Relaxed structures: amorphous Sb25Ge11Te39Se25

A learned potential made each cell by melting and quenching, and DFT then relaxed it at 0 K.

A cell of the glass, with its volume free (Ge11Sb24Se24Te38), relaxed in r2SCAN+rVV10:
97
Lattice="14.7446 0 0 0 14.7446 0 0 0 14.7446" pbc="T T T"
Se 13.623 0.946 0.089
Se 13.431 4.551 0.153
Sb 2.379 4.96 0.281
Te 10.643 7.727 0.868
Sb 7.564 13.256 0.928
Sb 10.558 0.922 1.047
Ge 4.568 1.287 0.957
Se 4.005 6.854 1.101
Se 2.225 1.451 1.299
Se 1.025 12.533 1.275
Se 5.076 13.865 1.901
Se 5.52 3.096 2.148
Te 10.167 3.706 2.318
Se 8.238 0.622 2.375
Se 0.403 8.568 2.407
Ge 10.598 11.996 2.407
Sb 13.325 3.927 2.805
Sb 2.844 9.25 2.844
Te 7.244 7.453 2.873
Te 8.104 11.365 2.986
Sb 2.108 14.217 3.031
Se 1.183 4.71 3.202
Se 12.091 10.371 3.19
Sb 4.941 5.931 3.368
Se 11.388 13.958 3.492
Se 12.514 6.212 3.661
Te 14.508 0.588 4.101
Sb 0.277 6.838 4.392
Sb 4.866 1.814 4.464
Sb 8.621 5.752 4.665
Te 2.475 11.348 4.846
Sb 8.866 14.675 4.97
Te 3.399 7.648 5.127
Sb 12.94 12.166 5.054
Ge 5.089 10.307 5.339
Te 6.102 13.019 5.367
Te 7.379 2.29 5.616
Te 10.855 1.919 5.817
Se 3.445 3.58 5.773
Sb 10.537 7.678 5.829
Se 14.184 9.712 6.05
Te 6.522 5.808 6.629
Se 10.936 11.623 6.631
Sb 0.755 1.149 6.724
Te 13.693 3.363 6.807
Te 4.288 14.455 6.947
Te 8.682 9.39 7.1
Ge 1.807 9.889 7.102
Te 0.849 5.243 7.57
Se 4.897 10.127 7.78
Ge 9.517 13.312 7.783
Se 10.352 6.073 7.905
Ge 6.647 11.854 8.042
Sb 4.638 3.251 8.113
Ge 8.187 7.072 8.149
Te 13.82 13.913 8.079
Te 11.294 0.711 8.347
Te 12.951 9.158 8.274
Te 1.682 12.245 8.511
Te 4.042 5.805 9.147
Se 2.634 2.042 9.366
Te 5.241 13.793 9.538
Te 0.397 8.349 9.709
Te 7.489 1.081 9.838
Te 9.579 3.456 10.24
Sb 1.631 4.339 10.181
Se 7.542 10.52 10.222
Te 9.81 11.876 10.252
Se 7.541 7.219 10.441
Sb 1.045 10.885 10.884
Te 13.798 2.74 10.971
Te 13.133 11.847 11.133
Sb 7.176 4.749 11.205
Sb 10.839 8.343 11.387
Te 11.363 0.179 11.577
Se 12.276 6.267 12.048
Te 4.258 9.083 12.044
Sb 8.651 14.25 11.957
Te 1.271 14.161 12.115
Ge 6.356 10.611 12.341
Ge 10.916 2.697 12.482
Se 5.604 12.828 12.659
Te 4.072 4.088 12.777
Te 1.429 6.653 12.923
Te 4.889 1.457 13.121
Te 12.362 10.041 13.091
Sb 0.567 2.058 13.194
Ge 9.104 8.053 13.495
Te 8.583 1.841 13.841
Te 7.661 5.816 13.819
Sb 13.63 7.197 14.149
Se 7.799 9.987 14.146
Te 2.844 10.245 14.137
Sb 3.177 13.076 14.124
Ge 14.128 13.348 14.103
Sb 10.689 4.934 14.56
Te 10.614 12.828 14.676

A cell of the glass, with its volume free (Ge11Sb26Se26Te40), relaxed in r2SCAN+rVV10:
103
Lattice="15.0411 0 0 0 15.0411 0 0 0 15.0411" pbc="T T T"
Te 5.885 4.759 0.009
Se 2.029 5.598 0.311
Sb 4.253 7.018 0.504
Sb 2.091 0.995 0.693
Sb 0.24 7.905 0.753
Te 12.294 12.578 0.756
Sb 9.103 2.003 0.988
Ge 12.474 0.039 1.277
Te 8.469 10.084 1.383
Te 13.052 9.547 1.751
Te 4.437 13.472 1.753
Se 9.644 4.561 1.88
Sb 9.42 12.832 2.157
Se 14.488 0.852 2.336
Te 6.58 1.722 2.297
Sb 11.557 7.204 2.404
Te 13.93 4.462 2.465
Ge 1.342 5.234 2.621
Ge 6.825 14.126 2.834
Sb 6.023 10.205 2.896
Te 1.061 12.129 2.853
Te 10.714 0.878 3.029
Se 3.274 3.862 3.052
Te 1.409 7.727 3.385
Te 6.05 7.453 3.646
Te 10.018 9.227 3.825
Se 2.647 0.183 4.175
Sb 0.012 14.311 4.363
Sb 13.94 10.348 4.487
Te 12.364 12.67 4.603
Te 12.947 6.334 4.728
Sb 6.867 3.787 4.818
Ge 2.778 2.393 4.875
Te 2.827 11.51 4.925
Te 7.523 11.37 5.14
Te 6.28 13.832 5.428
Se 8.623 2.012 5.531
Se 0.752 3.102 5.886
Te 10.129 5.753 5.972
Sb 7.299 8.03 6.103
Te 12.004 8.828 6.074
Te 5.001 2.155 6.264
Se 3.329 5.952 6.471
Se 12.312 2.178 6.614
Ge 10.249 3.279 6.759
Se 7.49 5.454 7
Te 0.969 10.752 7.019
Se 5.272 9.182 7.351
Ge 1.633 4.603 7.51
Ge 12.244 12.518 7.511
Se 10.273 14.205 7.498
Se 14.026 14.349 7.733
Se 15.021 6.209 8.104
Te 9.459 10.197 8.233
Sb 4.492 12.548 8.194
Sb 3.261 7.845 8.339
Se 2.585 14.379 8.355
Ge 0.687 12.95 8.582
Sb 11.566 1.042 8.929
Sb 5.086 4.424 8.853
Se 9.666 2.888 9.047
Te 13.941 9.372 8.956
Te 2.576 3.24 9.492
Te 6.238 14.267 9.613
Sb 9.277 12.993 9.749
Se 4.602 6.627 10.212
Te 3.693 10.738 10.235
Te 14.218 2.854 10.337
Ge 14.304 5.426 10.269
Se 8.553 7.25 10.255
Sb 7.448 9.591 10.304
Se 11.894 12.508 10.374
Te 11.853 6.254 10.643
Sb 11.361 9.94 10.598
Te 6.31 3.246 11.113
Te 0.222 12.554 11.149
Se 9.493 0.175 11.29
Te 3.134 0.401 11.393
Sb 0.337 9.654 11.351
Sb 11.536 3.524 11.891
Se 0.352 6.492 12.089
Te 6.128 13.05 12.294
Te 9.124 10.774 12.358
Sb 3.311 12.608 12.406
Sb 0.27 0.565 12.488
Sb 7.607 6.336 12.557
Se 13.247 9.797 12.844
Sb 4.206 3.806 12.948
Sb 3.47 8.066 12.979
Se 9.029 3.77 13.104
Ge 13.082 7.128 13.104
Sb 10.698 13.649 13.108
Te 6.179 8.926 13.238
Te 12.235 0.953 13.82
Te 4.441 1.078 13.825
Te 0.776 2.852 14.015
Se 9.675 7.311 14.019
Se 12.487 4.437 14.212
Se 1.089 14.013 14.458
Ge 10.212 5.101 14.692
Te 2.157 9.849 14.88
Te 5.315 11.632 14.893
Te 8.457 14.097 14.876

A cell of the glass, with its volume free (Ge11Sb24Se24Te38), relaxed in r2SCAN+rVV10:
97
Lattice="14.7115 0 0 0 14.7115 0 0 0 14.7115" pbc="T T T"
Sb 12.543 12.783 0.188
Se 7.561 14.621 0.226
Te 7.674 4.13 0.331
Te 12.398 6.839 0.327
Sb 1.582 11.78 0.62
Sb 13.542 3.62 0.842
Ge 3.927 14.529 1.015
Ge 7.539 6.622 1.245
Se 1.597 14.586 1.501
Te 3.466 3.363 1.645
Ge 10.657 8.647 1.597
Te 5.168 7.578 1.743
Se 10.815 3.581 2.021
Se 10.43 12.512 1.958
Sb 10.636 0.976 2.111
Te 1.087 7.665 2.122
Se 14.088 11.585 2.257
Ge 7.086 14.143 2.52
Se 9.145 7.04 2.942
Se 7.299 11.832 2.945
Se 4.882 0.104 3.164
Ge 14.237 9.389 3.284
Te 3.459 10.728 3.297
Te 14.326 2.801 3.484
Te 12.916 0.435 3.786
Te 2.391 4.99 3.833
Sb 12.994 5.768 3.834
Se 12.116 8.406 3.84
Te 8.426 1.193 3.858
Ge 4.577 6.449 4.053
Sb 10.36 4.684 4.583
Se 6.249 4.83 4.592
Sb 5.567 11.732 4.957
Ge 1.88 11.48 5.216
Se 1.317 13.81 5.257
Te 9.46 9.942 5.404
Se 14.709 10.05 5.518
Sb 3.615 2.803 5.742
Te 6.661 9.17 5.685
Te 11.423 12.829 6.019
Se 11.421 2.77 6.145
Te 3.906 7.887 6.08
Te 14.137 5.853 6.402
Te 1.013 2.215 6.902
Ge 6.524 5.703 6.907
Sb 9.299 14.552 6.855
Te 5.159 0.548 7.139
Te 9.995 6.463 7.13
Te 7.812 3.242 7.383
Te 3.149 11.237 7.422
Sb 12.997 0.075 7.456
Te 12.46 7.744 7.452
Se 7.645 12.65 7.687
Ge 9.163 10.794 7.782
Sb 2.122 14.012 7.791
Te 4.03 4.654 7.87
Sb 10.441 3.769 8.351
Se 14.492 13.331 8.973
Se 8.001 9.134 9.139
Te 10.781 0.581 9.218
Sb 5.378 2.412 9.233
Se 11.048 11.102 9.223
Sb 0.628 7.366 9.507
Sb 1.103 3.357 9.591
Se 3.131 8.221 9.844
Sb 5.84 10.982 9.925
Te 14.667 9.978 10.338
Sb 5.706 6.989 10.503
Te 2.869 1.53 10.638
Te 3.304 12.412 10.78
Te 13.862 1.739 10.945
Te 11.298 7.533 11.041
Se 8.096 5.701 11.076
Sb 9.685 9.905 11.098
Se 7.291 12.63 11.346
Ge 2.539 9.838 11.639
Te 7.704 1.847 11.694
Se 0.107 6.126 11.705
Te 11.922 3.534 12.003
Te 4.461 5.036 12.119
Te 5.564 9.285 12.218
Ge 6.913 4.226 12.521
Sb 5.21 13.817 12.478
Te 10.66 13.838 12.676
Sb 13.705 8.408 12.778
Te 0.292 12.791 12.953
Sb 10.238 6.084 13.297
Sb 10.014 1.856 13.413
Te 11.581 10.525 13.582
Sb 1.032 0.954 13.759
Te 8.46 8.175 14.069
Se 4.314 1.565 14.233
Te 1.709 8.92 14.262
Te 1.59 4.178 14.517
Sb 8.953 12.357 14.553
Se 13.282 1.188 14.672
Se 4.548 12.44 14.655

A cell of the glass, with its volume free (Ge11Sb26Se26Te40), relaxed in r2SCAN+rVV10:
103
Lattice="15.187 0 0 0 15.187 0 0 0 15.187" pbc="T T T"
Se 6.557 12.845 0.122
Te 2.863 8.867 0.445
Te 0.664 2.172 0.486
Sb 11.191 13.456 0.547
Sb 15.175 13.956 1.033
Se 11.229 10.762 1.128
Sb 4.613 6.494 1.515
Se 0.258 11.388 1.605
Sb 5.197 10.181 1.705
Se 7.696 0.247 1.753
Se 12.609 4.847 1.844
Sb 13.052 2.109 1.921
Sb 3.992 14.018 1.981
Sb 7.968 2.844 2.423
Te 14.048 8.278 2.499
Ge 1.446 8.275 2.618
Te 8.989 5.933 2.752
Te 12.808 14.231 2.819
Te 1.905 5.662 2.866
Se 7.715 11.677 2.94
Sb 1.741 2.195 3.099
Se 3.804 11.748 3.202
Sb 13.547 10.978 3.312
Te 5.339 4.217 3.467
Se 5.344 8.243 3.457
Te 10.676 2.059 3.635
Ge 11.064 4.647 3.633
Ge 7.665 14.009 3.635
Te 1.666 14.566 3.612
Sb 14.336 5.455 4.446
Te 14.595 2.499 4.68
Te 2.348 9.333 4.841
Te 5.51 14.99 4.801
Sb 7.22 5.697 5.021
Te 10.575 9.586 4.997
Se 9.596 13.758 5.008
Sb 8.469 11.422 5.474
Se 11.979 5.536 5.622
Te 0.155 10.817 5.638
Sb 2.746 6.163 5.679
Te 7.779 3.036 5.816
Te 3.266 3.324 6.339
Sb 4.272 12.986 6.516
Se 0.35 6.234 6.65
Te 12.615 12.661 7.097
Ge 11.485 10.331 7.325
Te 9.744 3.421 7.755
Se 9.596 7.061 7.798
Se 6.383 9.131 7.826
Se 2.911 14.641 8.029
Se 3.255 7.801 8.18
Te 6.031 5.316 8.332
Se 6.083 12.725 8.278
Se 9.132 14.793 8.336
Te 12.729 8.317 8.433
Se 13.06 0.867 8.561
Se 9.596 10.934 8.648
Te 6.091 1.561 8.712
Te 2.046 3.493 8.755
Ge 11.449 14.356 8.79
Ge 8.449 8.84 8.853
Te 15.052 9.749 8.893
Te 13.408 4.374 9.225
Ge 8.623 5.359 9.376
Ge 5.35 7.68 9.553
Ge 8.643 1.576 9.809
Sb 4.775 14.495 9.866
Te 2.568 11.737 9.991
Sb 1.776 7.447 10.245
Sb 4.612 3.609 10.332
Sb 11.901 2.357 10.47
Sb 8.944 13.065 11.058
Se 11.457 13.794 11.08
Te 0.353 12.931 11.24
Te 8.127 8.191 11.384
Te 2.785 1.18 11.512
Te 14.239 5.83 11.559
Sb 10.913 7.429 11.654
Te 3.115 9.574 11.654
Sb 14.813 10.214 11.716
Se 3.534 5.956 11.775
Se 6.816 4.015 11.872
Se 5.892 11.84 11.909
Se 12.224 10.252 11.955
Te 10.247 4.594 12.261
Te 7.976 0.178 12.411
Te 13.532 1.894 12.863
Sb 1.719 4.565 13.175
Ge 5.936 13.896 13.21
Se 9.596 11.741 13.278
Sb 12.664 4.922 13.792
Sb 7.289 10.767 13.837
Sb 3.861 0.292 13.928
Te 13.379 13.103 14.006
Ge 6.308 4.517 14.149
Te 0.35 6.664 14.389
Te 11.18 7.502 14.458
Sb 12.985 9.987 14.546
Te 11.42 1.463 14.613
Te 2.559 13.085 14.684
Te 6.853 6.951 14.846
Se 7.886 2.927 14.977
Te 3.917 3.789 15.003

A cell of the glass, with its volume free (Ge11Sb24Se24Te38), relaxed in r2SCAN+rVV10:
97
Lattice="14.6919 0 0 0 14.6919 0 0 0 14.6919" pbc="T T T"
Se 4.507 2.448 0.062
Te 6.103 9.018 0.135
Sb 9.51 8.743 0.201
Sb 12.878 3.568 0.495
Te 11.273 6.523 0.466
Te 3.631 10.332 0.479
Ge 6.678 3.174 0.648
Sb 1.798 7.859 0.689
Te 1.009 12.29 0.85
Te 0.549 1.93 1.034
Te 11.99 14.094 0.984
Se 8.317 12.047 1.094
Se 13.781 9.363 1.473
Se 0.132 5.696 1.92
Te 5.507 13.695 2.149
Ge 1.805 14.401 2.2
Sb 9.391 5.055 2.372
Sb 8.321 14.284 2.49
Sb 4.152 1.462 2.643
Te 11.223 2.836 2.645
Te 6.584 6.961 2.899
Te 10.355 9.652 2.907
Sb 12.496 7.689 3.144
Se 2.766 7.964 3.101
Te 6.964 2.93 3.304
Sb 0.075 10.935 3.27
Te 12.6 12.868 3.473
Ge 1.524 6.056 3.76
Se 5.324 10.414 4.122
Se 3.007 4.236 4.233
Te 14.002 2.895 4.626
Te 0.822 13.983 4.611
Sb 8.461 8.344 4.732
Te 10.198 6.07 4.907
Te 6.317 5.255 5.11
Te 8.438 12.914 5.074
Sb 5.675 12.77 5.217
Te 3.095 0.638 5.586
Te 13.259 9.177 5.585
Ge 1.671 2.888 5.718
Se 0.334 6.373 5.782
Sb 11.253 11.14 5.952
Te 10.679 0.854 6.059
Ge 4.942 9.542 6.311
Se 2.585 9.415 6.488
Ge 12.698 2.336 6.823
Te 6.406 1.626 7.083
Ge 2.091 7.186 7.241
Te 6.259 7.459 7.183
Se 9.836 9.243 7.241
Se 13.151 12.319 7.348
Sb 8.993 2.737 7.58
Se 5.839 11.38 7.617
Sb 3.837 5.11 7.719
Se 12.125 4.423 7.912
Se 1.726 3.593 7.978
Se 13.884 1.058 8.427
Ge 11.853 14.122 8.572
Ge 8.001 10.253 8.697
Se 9.175 12.458 8.862
Se 0.527 7.412 9.022
Sb 6.193 14.523 9.343
Te 3.364 0.249 9.358
Te 2.403 12.375 9.387
Se 7.618 4.704 9.527
Sb 9.637 6.481 9.715
Te 11.991 8.924 9.681
Sb 14.268 10.873 9.659
Se 9.598 1.449 9.773
Sb 12.461 3.314 10.297
Se 3.674 5.218 10.332
Te 4.033 9.154 10.306
Sb 5.812 6.998 10.825
Sb 10.261 11.422 11.032
Te 12.815 12.834 11.103
Sb 1.978 7.33 11.172
Te 5.76 1.923 11.255
Sb 8.473 3.13 11.539
Se 10.875 5.137 11.556
Te 1.434 2.398 11.665
Te 8.494 8.248 11.669
Te 14.552 4.672 11.767
Te 5.98 12.149 11.812
Te 13.02 7.876 12.097
Sb 3.219 11.615 12.169
Te 0.423 9.793 12.394
Se 9.433 13.572 12.481
Te 12.006 1.64 13.215
Sb 14.69 0.577 13.256
Te 3.06 14.192 13.439
Sb 5.868 14.606 13.383
Ge 5.39 6.882 13.505
Se 11.266 10.464 13.885
Te 7.471 5.296 14.006
Se 3.378 5.953 14.301
Ge 10.217 12.532 14.463
Te 8.593 1.652 14.598

A cell of the glass, with its volume free (Ge11Sb26Se26Te40), relaxed in r2SCAN+rVV10:
103
Lattice="15.0913 0 0 0 15.0913 0 0 0 15.0913" pbc="T T T"
Ge 2.018 4.539 0.01
Sb 8.57 5.816 0.425
Te 6.176 7.295 0.39
Se 8.14 10.992 0.588
Se 11.083 13.86 0.581
Te 4.446 3.886 0.697
Se 7.638 15.029 0.659
Te 13.433 4.929 0.757
Ge 3.907 1.337 1.076
Sb 2.616 12.208 1.059
Te 1.374 0.933 1.34
Se 10.401 2.417 1.597
Sb 13.439 14.143 1.816
Ge 7.509 8.95 1.897
Ge 7.644 12.982 1.903
Se 9.533 7.739 2.094
Te 1.116 10.058 2.134
Sb 0.652 4.144 2.265
Sb 11.41 10.474 2.517
Te 1.827 6.675 2.82
Sb 8.472 1.241 2.921
Se 13.063 8.424 2.887
Te 7.37 4.005 3.042
Te 5.426 12.431 3.093
Te 4.989 0.819 3.391
Sb 11.857 3.319 3.54
Te 9.525 13.312 3.676
Te 13.613 1.105 3.878
Se 6.408 9.363 3.949
Te 13.146 12.299 3.869
Sb 4.828 3.644 4.318
Te 2.271 10.338 4.712
Sb 2.628 14.616 4.927
Sb 7.376 7.197 5.14
Ge 12.144 8.309 5.064
Te 10.189 9.969 5.068
Te 7.057 13.4 5.358
Se 10.019 2.89 5.469
Te 1.027 6.045 5.588
Se 11.454 6.126 5.575
Se 4.915 6.452 5.697
Te 2.122 2.071 6.056
Ge 1.015 8.571 6.136
Se 6.22 2.723 6.321
Te 0.477 13.069 6.75
Te 4.44 13.477 6.766
Te 12.155 14.849 6.931
Te 13.721 9.304 6.978
Se 13.65 3.376 7.064
Ge 11.569 2.295 7.169
Sb 13.32 6.023 7.458
Te 8.311 14.994 7.663
Te 8.006 8.176 7.788
Se 2.648 8.887 7.898
Sb 0.027 0.562 8.039
Sb 4.415 2.067 8.06
Te 7.835 5.448 8.207
Sb 5.102 6.291 8.378
Se 7.004 11.568 8.546
Te 11.477 11.687 8.668
Se 3.409 4.367 8.837
Sb 2.304 12.332 8.833
Se 10.336 2.661 9.207
Sb 10.598 14.268 9.3
Te 11.247 6.239 9.469
Sb 6.465 13.864 9.59
Ge 1.442 8.657 9.948
Sb 5.486 10.046 10.017
Te 2.079 14.869 10.05
Te 6.716 2.333 10.226
Te 0 6.571 10.312
Te 0.153 10.913 10.402
Te 10.009 10.243 10.544
Sb 12.738 8.279 10.7
Te 14.03 0.846 10.76
Ge 11.872 2.25 11.025
Se 4.373 12.133 11.278
Sb 8.302 4.713 11.412
Se 3.207 8.355 11.523
Se 6.019 6.003 11.638
Se 12.534 4.433 11.876
Te 8.117 13.802 11.9
Se 12.324 13.239 12.087
Sb 5.262 3.575 12.337
Te 7.03 9.584 12.377
Se 10.305 1.452 12.688
Sb 2.186 10.475 12.823
Te 1.226 3.492 12.864
Te 9.417 7.155 13.039
Sb 10.41 11.663 12.988
Sb 12.218 7.323 13.419
Sb 6.155 12.069 13.36
Sb 1.445 0.117 13.678
Se 7.498 3.473 13.71
Ge 13.814 3.457 13.697
Ge 11.789 14.962 13.662
Te 4.335 15.058 13.987
Te 0.315 8.662 14.278
Te 12.427 10.004 14.331
Se 0.729 12.685 14.361
Se 13.611 1.159 14.54
Se 4.064 10.459 14.817
Te 2.591 7.094 14.979
